Relaxed structures: Fm-3m K2Te(111) on R-3 MnTiO3(01-12)

2 cells of K2Te(111) on 2 of MnTiO3(01-12), with [10-1] along [01-1-1]; the film is strained by +2.7% and −3.2% in the plane and +0.4% along its normal. The learned potential PET-MAD placed the film on the substrate, for up to three pairs of terminations. DFT then relaxed up to 6 Å on each side of the interface, with the rest of the substrate held and the rest of the film rigid, and the same atoms of each slab alone.

The interface (16 K, 20 Mn, 60 O, 8 Te and 20 Ti atoms), relaxed in r2SCAN+rVV10:
124
Lattice="0 5.5626 0 -10.2259 0 0 0 0 48" pbc="T T F"
O -5.859 4.11 6.587
O -0.746 4.11 6.587
O -6.738 1.232 6.679
O -1.625 1.232 6.679
Mn -7.541 3.129 6.994
Mn -2.428 3.129 6.994
Ti -5.331 0.194 7.094
Ti -0.218 0.194 7.094
O -9.157 1.783 7.541
O -4.044 1.783 7.541
O -8.636 4.75 7.677
O -3.523 4.75 7.677
Ti -7.802 0.683 8.392
Ti -2.689 0.683 8.392
Mn -10.174 3.321 8.413
Mn -5.061 3.321 8.413
O -5.992 5.508 8.799
O -0.879 5.508 8.799
O -6.957 2.635 8.886
O -1.844 2.635 8.886
O -8.395 0.795 10.157
O -3.282 0.795 10.157
O -9.357 3.552 10.276
O -4.244 3.552 10.276
Ti -7.665 2.758 10.577
Ti -2.552 2.758 10.577
Mn -5.117 5.547 10.613
Mn -0.004 5.547 10.613
O -6.67 4.17 11.264
O -1.557 4.17 11.264
O -6.112 1.631 11.381
O -0.999 1.631 11.381
Mn -7.67 0.214 12.134
Mn -2.557 0.214 12.134
Ti -5.113 3.06 12.093
Ti 0 3.06 12.093
O -8.546 2.257 12.379
O -3.433 2.257 12.379
O -9.546 4.977 12.552
O -4.433 4.977 12.552
O -5.793 3.175 13.846
O -0.68 3.175 13.846
O -6.793 0.332 14.018
O -1.679 0.332 14.018
Mn -7.67 2.375 14.264
Mn -2.557 2.375 14.264
Ti -5.113 5.092 14.304
Ti 0 5.092 14.304
O -9.227 0.958 15.017
O -4.114 0.958 15.017
O -8.668 3.981 15.134
O -3.556 3.981 15.134
Ti -7.67 5.41 15.847
Ti -2.557 5.41 15.847
Mn -5.113 2.564 15.887
Mn 0 2.564 15.887
O -5.99 4.606 16.132
O -0.877 4.606 16.132
O -6.989 1.764 16.305
O -1.876 1.764 16.305
O -8.35 5.525 17.599
O -3.237 5.525 17.599
O -9.349 2.682 17.771
O -4.236 2.682 17.771
Mn -5.113 4.725 18.017
Mn 0 4.725 18.017
Ti -7.67 1.879 18.057
Ti -2.557 1.879 18.057
O -6.657 3.296 18.749
O -1.556 3.303 18.749
O -6.101 0.762 18.846
O -0.995 0.766 18.867
Mn -7.694 4.903 19.536
Ti -5.104 2.171 19.58
Ti -0.005 2.193 19.587
Mn -2.552 4.921 19.595
O -8.539 1.399 19.872
O -3.419 1.392 19.888
O -9.555 4.121 20.051
O -4.373 4.074 20.079
O -5.789 2.26 21.303
O -0.684 2.317 21.303
O -6.72 4.927 21.32
O -1.734 4.974 21.478
Mn -7.72 1.637 21.747
Mn -2.552 1.648 21.79
Ti -0.009 4.207 21.812
Ti -4.944 4.164 21.858
O -9.268 0.111 22.47
O -4.143 0.141 22.538
O -8.741 3.153 22.64
O -3.606 3.135 22.782
Ti -7.514 4.662 22.925
Mn -5.278 1.705 23.314
Ti -2.407 4.801 23.287
Mn -10.107 1.766 23.509
O -6.112 3.658 23.535
O -7.002 0.736 23.636
O -0.981 3.734 23.61
O -1.732 0.883 23.659
K -2.215 2.328 25.623
K -7.155 5.059 25.923
Te -9.073 2.233 26.325
Te -3.849 5.103 26.265
K -0.544 5.038 27.334
K -5.611 2.3 27.372
K -8.962 2.267 29.736
K -3.849 5.048 29.736
Te -5.582 2.27 30.923
Te -0.469 5.052 30.923
K -2.207 2.269 32.109
K -7.32 5.051 32.109
K -5.553 2.267 34.449
K -0.44 5.048 34.449
Te -2.174 2.27 35.636
Te -7.287 5.052 35.636
K -9.025 2.269 36.822
K -3.912 5.051 36.822
K -2.129 2.274 39.148
K -7.242 5.056 39.148
Te -8.982 2.27 40.371
Te -3.869 5.051 40.371
K -5.603 2.271 41.492
K -0.49 5.052 41.492

The strained slab of Fm-3m K2Te(111) alone (16 K and 8 Te atoms), relaxed in r2SCAN+rVV10:
24
Lattice="0 5.5626 0 -10.2259 0 0 0 0 30.24" pbc="T T F"
K -2.175 2.279 6.928
K -7.275 5.057 6.922
Te -9.011 2.286 8.032
Te -3.9 5.063 8.032
K -0.511 5.074 9.247
K -5.635 2.27 9.258
K -8.942 2.264 11.562
K -3.829 5.045 11.562
Te -5.562 2.268 12.749
Te -0.449 5.049 12.749
K -2.188 2.267 13.935
K -7.301 5.048 13.935
K -5.533 2.264 16.275
K -0.42 5.045 16.275
Te -2.154 2.268 17.462
Te -7.267 5.049 17.462
K -9.005 2.267 18.648
K -3.892 5.048 18.648
K -2.109 2.272 20.974
K -7.222 5.053 20.974
Te -8.962 2.267 22.197
Te -3.849 5.048 22.197
K -5.583 2.268 23.318
K -0.47 5.049 23.318
